Relaxed structures: Mo3Ag on amorphous HfO2

The learned potential PET-MAD made the oxide and the electrode by melting and quenching. DFT then relaxed the atoms toward forces of 0.1 eV/Å.

A periodic stack of oxide and electrode (Ag19Hf42Mo57O84), relaxed in r2SCAN:
202
Lattice="10.5 0 0 0 10.5 0 0 0 27.1179" pbc="T T T"
Hf 1.392 0.354 0.04
O 8.379 2.899 0.1
Hf 3.464 5.529 0.222
Hf 4.942 0.013 0.263
O 6.427 9.079 0.814
Hf 6.389 6.901 0.902
O 0.763 2.136 1.056
O 10.149 7.577 1.192
O 5.094 5.496 1.539
O 8.463 0.599 1.617
O 2.865 4.282 1.715
O 0.043 4.581 1.651
O 3.97 9.44 1.69
O 1.29 9.847 1.842
O 2.838 6.844 1.915
Hf 9.735 9.44 2.041
O 5.455 0.995 2.079
O 7.946 6.326 2.218
Hf 9.892 6.152 2.631
Hf 1.422 3.289 2.663
O 5.784 7.54 2.822
Hf 6.14 9.527 2.879
Hf 2.671 8.639 2.961
O 8.141 8.72 3.094
Hf 3.956 5.557 3.249
Hf 8.469 1.741 3.37
O 2.288 1.614 3.479
Hf 4.285 1.584 3.597
O 0.537 7.626 3.592
O 9.842 0.111 3.73
O 4.543 3.583 3.708
O 10.226 2.856 3.787
O 7.129 0.451 4.148
O 7.357 3.225 4.115
O 4.455 10.067 4.13
O 1.999 4.669 4.18
Hf 7.366 6.984 4.194
O 8.984 5.547 4.387
O 3.525 7.269 4.431
O 5.831 5.698 4.62
O 1.765 9.592 4.709
Hf 0.755 0.927 5.041
O 6.478 8.703 5.068
Hf 5.743 3.803 5.406
O 9.132 1.64 5.544
O 5.031 1.761 5.53
Hf 8.982 3.787 5.533
O 8.989 7.961 5.495
Hf 0.521 8.16 5.545
Hf 8.393 9.947 5.494
Hf 5.387 10.212 6.001
O 1.762 2.293 6.087
Hf 1.895 4.224 6.159
O 3.93 4.891 6.264
O 10.376 9.993 6.313
Hf 3.751 6.988 6.41
O 1.788 6.864 6.503
O 7.329 4.038 6.607
O 0.005 4.486 6.551
O 4.125 8.957 6.917
O 7.132 10.419 6.92
Ag 9.954 0.068 8.618
Ag 7.403 8.528 8.591
Ag 6.418 3.608 8.761
Ag 5.788 6.359 8.831
Ag 8.526 5.761 8.855
Ag 3.49 4.74 8.958
Ag 0.954 6.132 9.034
Mo 4.59 8.803 9.047
Ag 1.54 8.911 9.434
Ag 1.156 3.025 9.47
Ag 2.877 0.782 9.81
Ag 8.885 2.505 9.835
Ag 9.551 8.012 10.217
Ag 7.692 10.481 10.447
Mo 3.57 7.377 10.626
Mo 5.98 2.097 11.039
Mo 0.214 0.538 11.194
Mo 9.809 5.052 11.241
Mo 3.61 3.091 11.341
Mo 7.395 4.435 11.264
Mo 4.899 9.927 11.26
Mo 1.98 5.029 11.393
Mo 5.14 5.514 11.437
Mo 6.555 7.976 11.619
Mo 0.433 2.923 12.328
Mo 1.124 7.181 12.289
Mo 2.009 9.457 12.348
Mo 9.138 9.506 12.613
Mo 3.468 1.031 12.691
Mo 8.547 1.832 12.669
Mo 8.786 6.87 12.747
Mo 4.435 8.037 13.094
Mo 5.53 3.13 13.178
Mo 6.419 0.134 13.319
Mo 3.465 5.458 13.414
Mo 8.686 4.197 13.607
Mo 6.404 5.708 13.705
Mo 0.567 0.87 13.867
Mo 2.516 3.081 14.126
Mo 0.452 5.557 14.163
Mo 7.143 8.419 14.483
Mo 10.444 8.574 14.546
Mo 2.396 7.497 14.836
Mo 8.562 0.351 15.036
Mo 2.555 10.328 14.986
Mo 4.831 1.346 15.178
Mo 7.235 2.756 15.28
Mo 10.277 2.875 15.279
Mo 8.26 6.423 15.47
Mo 4.701 3.899 15.568
Mo 4.927 6.454 15.675
Mo 4.627 9.14 15.655
Mo 1.966 4.873 16.024
Mo 0.135 0.552 16.509
Mo 6.691 0.178 16.747
Mo 2.709 1.933 16.709
Mo 0.306 6.835 16.711
Mo 8.931 8.658 16.807
Mo 9.494 4.733 16.944
Mo 1.802 9.21 17.153
Mo 6.656 4.895 17.306
Mo 6.351 7.934 17.374
Mo 8.446 2.34 17.472
Mo 3.391 7.247 17.454
Mo 4.047 0.118 17.76
Mo 5.572 2.41 17.892
Mo 3.756 4.346 17.883
Ag 0.776 3.143 18.219
Mo 8.602 0.091 18.377
Mo 8.057 6.686 18.537
Ag 1.471 5.864 19.038
Mo 5.064 6.106 18.999
Ag 1.147 0.569 19.139
Ag 0.047 8.338 19.172
O 4.835 1.217 19.7
Ag 7.599 3.792 19.678
Ag 2.913 8.671 19.741
Hf 3.873 2.906 20.415
O 8.045 10.31 20.39
O 7.567 6.961 20.648
O 5.299 8.901 20.821
Hf 6.11 0.167 20.91
O 10.449 5.133 20.906
O 4.915 6.218 21.04
O 2.597 4.396 21.145
Hf 0.803 3.384 21.178
O 2.389 1.811 21.262
Hf 9.743 10.445 21.412
O 9.95 1.929 21.775
Hf 8.997 6.118 21.783
O 1.214 9.853 21.751
O 4.968 3.702 21.945
O 8.021 4.368 22.029
Hf 6.094 7.581 22.048
O 9.601 8.326 22.059
O 6.918 1.436 22.339
Hf 3.736 5.425 22.502
O 4.699 0.39 22.59
Hf 2.756 0.364 22.716
Hf 1.033 8.083 22.829
Hf 6.64 3.298 22.925
O 2.004 6.343 22.972
O 6.853 9.362 22.963
O 0.772 3.491 23.211
O 9.451 0.121 23.421
O 7.674 6.916 23.424
O 10.075 6.141 23.598
O 4.684 7.048 23.556
O 2.733 8.961 23.554
Hf 9.816 2.118 23.911
O 3.186 4.344 24.121
Hf 8.608 8.77 24.053
Hf 6.221 0.479 24.212
O 2.279 1.376 24.295
O 5.263 2.371 24.516
O 6.844 4.534 24.51
Hf 1.15 5.066 24.494
O 0.197 8.579 24.518
O 7.835 2.079 24.598
O 9.615 3.938 24.979
Hf 8.469 5.761 25.076
Hf 3.697 8.086 25.157
Hf 3.384 2.721 25.346
O 7.703 10.044 25.329
O 4.854 9.778 25.392
O 2.245 6.588 25.802
O 8.751 7.638 25.772
O 10.337 1.548 25.858
O 1.76 3.815 26.142
Hf 6.559 3.454 26.182
O 10.395 5.733 26.25
Hf 0.338 7.775 26.409
O 2.085 9.096 26.361
O 6.358 1.324 26.621
O 4.611 3.944 26.569
O 4.75 7.058 26.625
Hf 8.452 0.855 26.7
O 7.284 5.41 26.778
O 3.269 1.207 26.906
Hf 10.322 3.59 26.959
O 9.986 9.837 27.085

A periodic stack of oxide and electrode (Ag19Hf42Mo57O84), relaxed in r2SCAN:
202
Lattice="10.5 0 0 0 10.5 0 0 0 26.677" pbc="T T T"
O 0.291 1.252 0.044
O 6.124 9.174 0.061
Hf 4.944 3.438 0.228
Hf 7.145 0.421 0.351
O 8.781 8.317 0.364
O 4.154 1.526 0.525
O 6.727 2.341 0.724
O 0.546 6.008 0.903
Hf 1.988 7.741 0.86
O 3.323 9.353 1.025
O 3.359 3.76 1.489
O 8.796 0.239 1.62
O 1.851 1.211 1.815
O 9.047 3.518 1.792
O 3.654 6.915 1.822
O 6.475 7.143 1.77
Hf 5.042 8.638 1.77
Hf 10.31 1.702 1.945
O 5.659 4.447 1.948
O 0.801 8.735 2.07
O 6.157 10.316 2.184
Hf 9.378 8.757 2.331
Hf 3.584 1.897 2.531
Hf 10.21 5.128 2.555
Hf 7.128 3.252 2.672
O 8.896 6.72 2.667
Hf 3.731 5.185 2.867
O 0.5 3.242 3.212
O 1.724 5.591 3.321
O 5.588 1.999 3.398
O 10.47 0.553 3.676
Hf 7.002 6.84 3.739
O 8.103 1.819 3.913
O 5.383 8.414 3.882
O 7.928 8.905 3.857
O 3.189 0.471 3.951
O 3.179 3.305 4.01
O 7.654 4.772 4.007
Hf 6.713 0.271 4.099
O 5.07 5.726 4.345
O 10.457 8.395 4.339
O 10.267 5.356 4.742
O 2.567 8.223 4.65
Hf 1.47 10.007 4.684
Hf 1.37 3.762 4.925
Hf 1.186 6.798 5.187
Hf 9.562 1.352 5.351
O 5.305 0.182 5.541
O 1.529 1.86 5.569
O 8.011 6.939 5.555
Hf 4.277 8.815 5.567
O 8.07 0.05 5.788
Hf 3.638 1.495 5.783
O 2.432 5.327 5.87
Hf 9.113 8.665 5.859
O 9.628 3.244 5.982
Hf 8.416 4.945 5.959
O 0.064 10.234 6.172
Hf 4.64 5.229 6.304
O 2.855 10.128 6.336
O 4.265 3.251 6.409
O 6.582 4.826 6.611
O 4.579 7.276 6.676
O 0.092 7.43 6.682
Ag 6.942 0.645 8.075
Ag 9.892 3.223 8.44
Ag 0.628 0.078 8.56
Ag 2.167 2.616 8.576
Ag 4.953 2.586 8.57
Ag 3.606 0.049 8.849
Ag 8.592 8.871 8.81
Ag 0.779 7.742 8.937
Ag 6.21 5.825 9.01
Ag 3.545 7.487 9.005
Ag 9.004 5.854 9.316
Ag 5.904 8.834 9.286
Ag 7.344 3.408 9.775
Mo 1.198 5.025 9.846
Ag 8.932 0.987 10.045
Mo 3.713 4.741 10.021
Mo 5.889 1.054 10.664
Mo 1.083 1.559 10.935
Mo 1.826 9.53 11.095
Mo 3.388 1.75 11.212
Mo 9.748 3.63 11.238
Mo 7.532 7.492 11.18
Mo 9.954 8.554 11.253
Mo 5.026 6.548 11.444
Mo 2.38 6.941 11.494
Mo 4.394 9.495 11.554
Mo 7.383 9.959 11.765
Mo 5.271 3.58 11.906
Mo 2.185 4.165 11.912
Mo 10.221 5.968 12.163
Mo 7.313 5.138 12.291
Mo 7.881 2.223 12.547
Mo 9.981 0.316 12.765
Mo 5.202 0.761 13.309
Mo 0.42 2.887 13.431
Mo 0.804 8.339 13.419
Mo 2.247 0.291 13.537
Mo 5.907 8.115 13.533
Mo 8.477 7.777 13.557
Mo 3.398 8.139 13.595
Mo 3.269 2.934 13.816
Mo 4.527 5.495 13.762
Mo 1.625 5.541 13.982
Mo 8.988 4.597 14.13
Mo 6.325 3.11 14.32
Mo 7.475 10.359 14.399
Mo 7.046 5.99 15.079
Mo 8.927 1.932 15.172
Mo 10.104 9.786 15.24
Mo 10.124 6.965 15.345
Mo 4.786 9.717 15.427
Mo 1.185 1.39 15.771
Mo 3.833 1.695 15.853
Mo 0.116 4.085 16.027
Mo 5.184 4.528 16.143
Mo 2.279 6.656 16.138
Mo 2.136 9.229 16.09
Mo 4.768 7.336 16.202
Mo 2.599 4.023 16.252
Mo 7.541 8.432 16.303
Mo 6.325 1.006 16.553
Mo 7.455 3.505 16.855
Mo 8.772 5.695 17.08
Mo 8.795 0.31 17.235
Mo 10.457 8.332 17.398
Mo 3.249 0.248 17.896
Mo 9.765 2.552 17.906
Mo 6.038 9.458 18.117
Ag 6.306 6.297 18.187
Mo 1.632 2.656 18.253
Ag 4.876 2.773 18.273
Mo 0.698 0.016 18.398
Ag 0.772 5.629 18.43
Mo 3.834 8.41 18.382
Ag 3.639 5.399 18.453
Ag 8.439 7.841 19.116
O 8.832 2.728 19.724
O 6.734 9.939 19.933
Hf 8.1 4.787 20.088
Hf 7.194 1.475 20.273
O 1.75 2.917 20.28
O 4.827 1.913 20.41
O 4.201 7.89 20.434
O 4.499 4.949 20.636
O 0.754 0.461 20.719
Hf 2.87 1.242 20.825
O 1.693 6.068 20.909
O 6.878 3.43 20.972
O 7.279 6.364 20.95
Hf 10.406 2.567 21.062
O 9.86 4.641 21.098
Hf 5.146 9.551 21.219
Hf 3.479 6.377 21.549
O 9.357 7.856 21.57
O 8.851 1.169 21.755
Hf 5.014 3.437 21.876
O 3.469 10.211 21.89
O 6.288 0.753 22.042
Hf 10.197 9.706 22.047
Hf 0.168 6.31 22.177
O 1.206 8.301 22.396
O 3.324 2.411 22.477
Hf 7.615 7.371 22.68
O 5.89 8.588 22.809
O 0.623 2.564 22.949
O 3.739 4.795 22.999
O 8.466 9.51 23.229
O 8.809 5.74 23.255
O 6.223 5.846 23.475
O 3.628 7.346 23.505
Hf 7.425 1.199 23.591
O 6.265 3.048 23.579
O 1.2 5.343 23.614
Hf 2.281 3.471 23.897
O 0.286 10.293 23.932
O 8.681 2.768 24.249
Hf 7.602 4.51 24.338
Hf 1.968 8.396 24.286
O 10.428 7.492 24.467
Hf 4.534 5.775 24.632
Hf 10.429 1.812 24.837
O 7.552 7.937 24.828
Hf 5.302 9.06 24.776
O 6.169 0.401 24.962
O 2.114 1.709 24.993
O 3.438 9.69 24.99
Hf 9.347 9.075 25.137
O 0.549 3.724 25.41
O 3.679 4.084 25.43
O 8.638 0.51 25.474
Hf 0.257 5.672 25.539
O 2.174 6.805 25.686
O 5.166 7.266 25.823
O 6.173 4.902 25.89
O 8.671 5.565 25.917
O 1.155 9.187 26.131
Hf 7.198 6.91 26.526
Hf 2.333 0.464 26.556

A periodic stack of oxide and electrode (Ag19Hf42Mo57O84), relaxed in r2SCAN:
202
Lattice="10.5 0 0 0 10.5 0 0 0 26.3677" pbc="T T T"
O 6.208 1.226 0.054
Hf 2.609 10.403 0.13
O 0.923 0.988 0.23
Hf 0.949 4.542 0.324
O 7.621 3.348 0.672
Hf 5.852 9.873 0.883
O 6.872 5.84 1.142
O 9.427 6.479 1.086
O 1.626 6.374 1.235
O 10.104 3.458 1.315
O 4.69 3.207 1.46
Hf 9.971 1.187 1.596
O 4.202 6.53 1.568
O 7.216 8.353 1.551
O 3.792 0.553 1.681
O 9.734 9.593 1.705
Hf 6.431 2.205 1.84
O 1.965 9.247 1.753
O 2.353 4.029 1.86
Hf 8.48 4.729 1.973
Hf 0.311 7.897 1.995
O 7.263 0.342 2.106
O 4.941 8.89 2.504
Hf 5.961 7.019 2.608
O 1.218 1.414 2.666
Hf 3.289 2.399 2.912
Hf 2.98 5.682 3.049
O 7.973 2.873 3.101
Hf 3.195 9.478 3.343
Hf 8.197 9.532 3.331
O 5.254 1.773 3.494
O 7.021 5.398 3.541
O 2.088 7.556 3.469
O 9.704 5.237 3.556
O 9.519 0.674 3.721
O 9.774 7.951 3.785
O 4.064 4.064 4.109
O 7.186 7.97 4.104
O 4.645 6.543 4.219
O 3.127 0.798 4.279
Hf 0.916 1.02 4.607
O 1.747 2.945 4.613
O 7.173 0.265 4.786
O 1.779 5.48 4.753
Hf 8.422 6.465 4.83
O 1.407 9.552 4.805
Hf 8.151 2.068 4.926
Hf 6.023 4.607 5.242
O 4.601 9.328 5.19
Hf 5.101 0.857 5.302
Hf 0.024 4.335 5.263
Hf 1.198 7.547 5.348
O 8.338 4.309 5.517
O 10.061 2.304 5.58
O 6.335 2.652 5.659
O 6.697 6.373 6.038
O 10.099 6.361 5.991
Hf 2.958 3.889 6.061
Hf 4.799 7.538 6.067
O 2.865 7.418 6.326
O 3.83 2.088 6.395
O 4.568 5.033 6.642
O 1.152 4.264 6.96
Ag 6.668 1.119 7.762
Ag 9.432 1.654 7.756
Ag 0.077 9.659 8.045
Ag 7.819 9.146 8.071
Ag 9.611 5.457 8.419
Mo 3.775 2.086 8.49
Ag 7.026 6.469 8.533
Ag 7.235 3.681 8.605
Ag 2.793 9.792 8.605
Mo 4.239 4.482 8.804
Mo 1.649 4.109 8.911
Ag 4.548 7.341 9.059
Ag 1.637 7.335 9.223
Mo 1.305 1.675 9.565
Mo 5.413 9.971 9.583
Ag 9.542 7.795 9.89
Mo 8.445 0.699 10.134
Mo 5.557 2.021 10.201
Mo 9.481 3.095 10.169
Mo 7.03 8.227 10.796
Mo 0.826 9.919 10.809
Mo 8.083 5.212 10.905
Mo 0.48 5.135 10.986
Mo 3.045 5.777 11.038
Mo 5.589 4.39 11.087
Mo 3.29 0.7 11.204
Mo 3.039 3.179 11.299
Mo 3.681 8.549 11.344
Mo 6.119 10.27 11.895
Mo 0.456 1.934 11.974
Mo 7.767 2.283 12.095
Mo 0.883 7.587 12.175
Mo 9.103 9.97 12.241
Mo 5.424 6.972 12.298
Mo 8.889 7.009 12.568
Mo 9.485 4.001 13.138
Mo 5.194 2.198 13.174
Mo 1.499 9.828 13.321
Mo 1.487 4.533 13.398
Mo 4.049 4.617 13.507
Mo 6.836 4.86 13.496
Mo 2.98 7.158 13.504
Mo 2.619 1.647 13.708
Mo 7.106 8.242 13.873
Mo 4.353 9.664 13.875
Mo 7.157 0.392 14.189
Mo 9.867 1.729 14.328
Mo 9.608 9.283 14.66
Mo 8.61 6.05 14.946
Mo 7.639 2.856 15.104
Mo 0.5 7.146 15.081
Mo 5.401 6.719 15.276
Mo 4.946 1.253 15.511
Mo 2.658 3.249 15.649
Mo 2.73 8.556 15.68
Mo 5.249 3.886 15.785
Mo 0.058 4.421 15.885
Mo 2.811 5.806 15.92
Ag 1.212 0.844 16.163
Mo 5.699 9.048 16.164
Mo 8.129 0.2 16.355
Mo 8.18 7.939 16.649
Mo 7.282 4.942 16.87
Ag 0.176 9.127 17.308
Ag 9.427 2.552 17.476
Ag 3.4 0.012 17.642
Mo 1.241 6.543 17.772
Mo 4.014 7.839 17.831
Ag 6.714 2.264 17.85
Mo 1.497 4.087 17.864
Mo 4.377 5.373 17.856
Mo 9.387 5.753 17.912
Ag 3.982 2.525 18.015
Mo 6.519 7.013 18.174
Ag 6.176 10.144 18.591
Ag 8.935 0.188 18.938
O 4.192 4.699 19.809
O 1.02 7.313 19.775
O 3.724 8.43 19.835
O 1.285 3.517 20.026
O 9.386 5.352 20.073
O 0.745 0.186 20.176
O 6.553 6.922 20.272
Hf 7.475 5.103 20.45
O 6.522 3.28 20.634
Hf 0.867 5.413 20.572
Hf 4.319 6.614 20.665
Hf 0.468 8.845 20.857
Hf 0.582 1.916 21.042
O 8.988 9.015 20.996
O 6.171 0 21.091
O 3.35 1.44 21.228
Hf 7.102 8.701 21.211
Hf 4.02 9.957 21.189
Hf 4.497 3.378 21.314
O 9.156 1.946 21.354
O 2.631 6.02 21.654
Hf 7.221 1.812 21.961
O 5.023 8.104 22.015
O 2.169 9.325 22.002
O 5.356 5.226 22.054
O 8.008 5.952 22.355
O 0.445 4.958 22.553
O 5.287 2.151 22.702
O 0.224 7.664 22.658
O 1.275 1.924 22.912
O 3.304 3.686 23.088
O 7.513 3.412 23.243
O 7.167 8.86 23.186
O 4.371 10.227 23.233
Hf 3.352 1.524 23.439
Hf 2.252 5.351 23.578
Hf 6.538 5.138 23.717
Hf 9.621 6.176 23.673
O 7.565 0.928 23.761
O 10.279 10.236 23.82
Hf 1.408 8.843 23.866
Hf 5.274 8.572 24.038
O 3.053 7.391 24.107
O 2.158 0.131 24.475
Hf 8.475 9.843 24.573
Hf 0.332 1.644 24.733
O 9.56 3.09 24.842
O 5.897 6.781 24.828
O 9.147 7.892 24.898
O 8.181 5.495 24.975
O 0.701 5.78 24.968
O 5.764 3.803 25.086
Hf 7.637 2.516 25.157
O 3.786 1.611 25.445
O 1.756 3.226 25.435
O 3.211 5.292 25.554
O 6.785 9.085 25.61
O 1.551 8.537 25.881
O 8.968 0.863 25.973
Hf 4.046 3.472 25.992
O 4.24 8.987 26.036
Hf 7.686 7.115 26.175
Hf 3.064 7.176 26.28

A periodic stack of oxide and electrode (Ag19Hf42Mo57O84), relaxed in r2SCAN:
202
Lattice="10.5 0 0 0 10.5 0 0 0 26.4619" pbc="T T T"
Hf 5.277 4.819 0.03
O 9.37 0.683 0.123
O 8.87 8.543 0.134
Hf 2.776 7.683 0.406
O 4.644 0.667 0.453
O 1.109 1.954 0.539
Hf 3.147 2.173 0.626
Hf 7.109 7.513 0.873
O 8.375 3.192 1.094
O 7.085 10.459 1.223
O 3.711 6.14 1.287
O 8.79 6.285 1.282
O 1.048 6.827 1.265
O 5.083 3.11 1.511
O 2.911 9.242 1.726
Hf 6.902 2.002 1.77
O 6.351 5.715 1.819
O 5.377 8.191 1.812
O 0.51 10.002 1.849
O 2.72 3.797 1.878
Hf 4.804 10.081 2.121
Hf 9.011 9.881 2.168
O 0.021 4.037 2.316
Hf 8.502 4.737 2.491
Hf 1.707 5.397 2.492
O 3.062 1.323 2.625
O 7.869 8.274 2.735
O 8.499 1.093 2.988
Hf 4.846 6.511 3.081
O 5.647 1.157 3.212
O 7.048 3.393 3.24
Hf 4.173 3.12 3.412
Hf 1.866 10.326 3.372
O 2.895 6.487 3.792
O 5.122 4.846 4.113
O 4.006 9.97 4.09
Hf 0.519 3.227 4.24
O 0.414 5.564 4.168
O 9.617 9.483 4.249
O 0.647 1.233 4.289
O 2.492 3.887 4.356
O 8.009 5.645 4.351
O 5.502 7.758 4.58
O 9.124 3.152 4.688
Hf 7.543 8.13 4.677
Hf 8.918 0.947 5.007
O 7.217 10.045 5.03
O 1.807 9.113 5.072
O 4.913 2.637 5.243
Hf 6.788 3.878 5.204
Hf 5.611 0.779 5.301
Hf 2.12 5.56 5.674
Hf 3.784 8.65 5.721
O 7.259 1.914 5.828
Hf 9.527 5.512 5.875
O 8.911 7.536 6.004
O 0.589 4.122 6.142
Hf 0.09 8.759 6.16
O 0.704 6.787 6.41
O 3.485 6.808 6.378
O 9.682 0.056 6.684
O 8.036 4.414 6.747
O 4.624 10.227 6.657
Ag 6.634 7.43 7.455
Ag 5.589 4.874 7.955
Mo 7.747 2.789 8.227
Ag 2.795 4.406 8.379
Mo 3.932 7.158 8.386
Ag 1.813 1.701 8.515
Ag 1.752 9.403 8.549
Ag 0.086 3.94 8.55
Mo 4.787 9.555 8.649
Mo 9.363 0.264 8.745
Ag 4.505 2.38 8.876
Ag 1.152 6.565 9.25
Ag 8.513 6.235 9.401
Mo 7.553 9.174 9.506
Mo 6.611 1.029 9.894
Mo 5.899 7.173 10.13
Mo 8.837 2.866 10.264
Mo 6.567 3.914 10.422
Mo 4.339 5.246 10.633
Mo 3.224 8.048 10.58
Mo 10.323 8.785 10.573
Mo 3.377 0.25 10.678
Mo 0.408 0.75 10.704
Ag 1.894 3.296 10.983
Ag 10.199 5.309 11.28
Mo 5.589 9.756 11.609
Mo 8.415 0.389 11.701
Mo 8.184 8.228 11.81
Mo 4.548 2.344 11.856
Mo 2.439 5.961 12.026
Mo 7.387 5.551 12.173
Mo 7.008 2.494 12.561
Mo 5.209 7.323 12.62
Ag 10.147 2.691 12.755
Mo 0.587 7.682 12.923
Mo 2.844 8.952 12.856
Mo 2.067 1.084 13.007
Mo 5.065 4.736 13.11
Mo 10.375 10.077 13.199
Mo 4.416 0.59 13.755
Mo 2.78 3.453 13.822
Mo 7.085 9.619 13.769
Ag 0.146 5.113 13.969
Mo 7.877 4.314 14.353
Mo 2.872 6.335 14.384
Ag 8.529 7.167 14.447
Mo 8.432 1.611 14.706
Mo 5.497 2.878 14.861
Mo 4.854 8.501 14.917
Mo 2.003 9.425 15.164
Mo 0.597 1.708 15.283
Mo 5.879 6.052 15.393
Mo 9.419 9.843 15.545
Mo 6.324 0.589 15.818
Ag 0.398 7.121 16.045
Mo 1.766 4.237 16.052
Mo 3.21 1.685 16.154
Mo 9.669 3.71 16.346
Mo 4.225 4.351 16.45
Mo 3.194 7.102 16.641
Mo 7.049 8.766 16.666
Mo 7.285 3.313 16.759
Mo 4.159 9.879 17.117
Mo 1.114 0.066 17.183
Ag 8.22 6.101 17.155
Mo 8.645 1.002 17.407
Mo 5.352 7.284 17.646
Mo 5.453 1.931 17.971
Ag 9.424 8.534 18.002
Mo 0.601 2.466 18.149
Ag 0.478 5.406 18.246
Mo 2.403 8.625 18.405
Ag 5.929 4.787 18.622
Mo 6.279 10.084 18.635
Mo 2.938 3.41 18.675
Mo 2.933 1.063 18.983
O 9.534 1.857 19.465
O 0.525 8.678 19.702
Hf 0.068 0.107 19.987
Hf 7.702 2.451 20.147
O 5.752 2.002 20.182
O 7.763 4.355 20.326
O 1.485 6.066 20.296
O 3.276 8.192 20.334
O 3.302 4.241 20.567
O 6.038 9.479 20.681
O 5.494 6.125 20.821
O 3.383 0.714 21.045
Hf 3.51 6.315 21.044
Hf 10.443 7.238 20.972
O 8.382 7.478 21.035
Hf 1.167 4.16 21.245
O 8.909 10.297 21.219
Hf 4.284 2.602 21.468
Hf 7.284 5.785 21.61
Hf 4.18 9.43 21.624
O 0.76 0.721 21.796
O 10.034 5.403 21.794
Hf 7.465 9.072 22.065
O 7.696 1.953 22.179
O 10.319 3.059 22.366
O 0.735 8.242 22.39
O 2.476 3.058 22.637
O 5.471 3.716 22.593
O 2.211 5.667 22.689
O 3.897 7.48 22.736
Hf 9.497 1.169 22.823
O 6.929 7.289 23.038
O 5.565 9.427 23.241
Hf 2.127 1.076 23.275
O 7.806 4.69 23.297
O 2.819 9.682 23.271
O 4.272 1.379 23.376
Hf 9.759 4.647 23.735
O 8.43 9.986 23.703
Hf 1.959 7.716 23.784
Hf 6.805 2.925 23.862
O 10.251 6.631 24.198
O 0.375 0.729 24.353
Hf 2.673 4.552 24.364
Hf 5.442 7.41 24.352
O 8.895 2.562 24.522
O 4.452 5.649 24.717
Hf 4.648 0.004 24.826
O 0.937 3.659 24.812
O 6.458 1.047 24.915
O 3.826 8.447 25.315
O 2.684 0.738 25.43
O 2.025 6.261 25.368
Hf 7.803 10.221 25.578
O 3.704 3.497 25.74
O 6.487 3.596 25.688
O 1.146 8.597 25.67
O 6.324 8.879 25.678
O 6.496 6.381 25.814
O 9.603 4.875 25.869
Hf 0.823 0.053 26.218
Hf 10.16 6.816 26.183
Hf 9.944 2.923 26.261
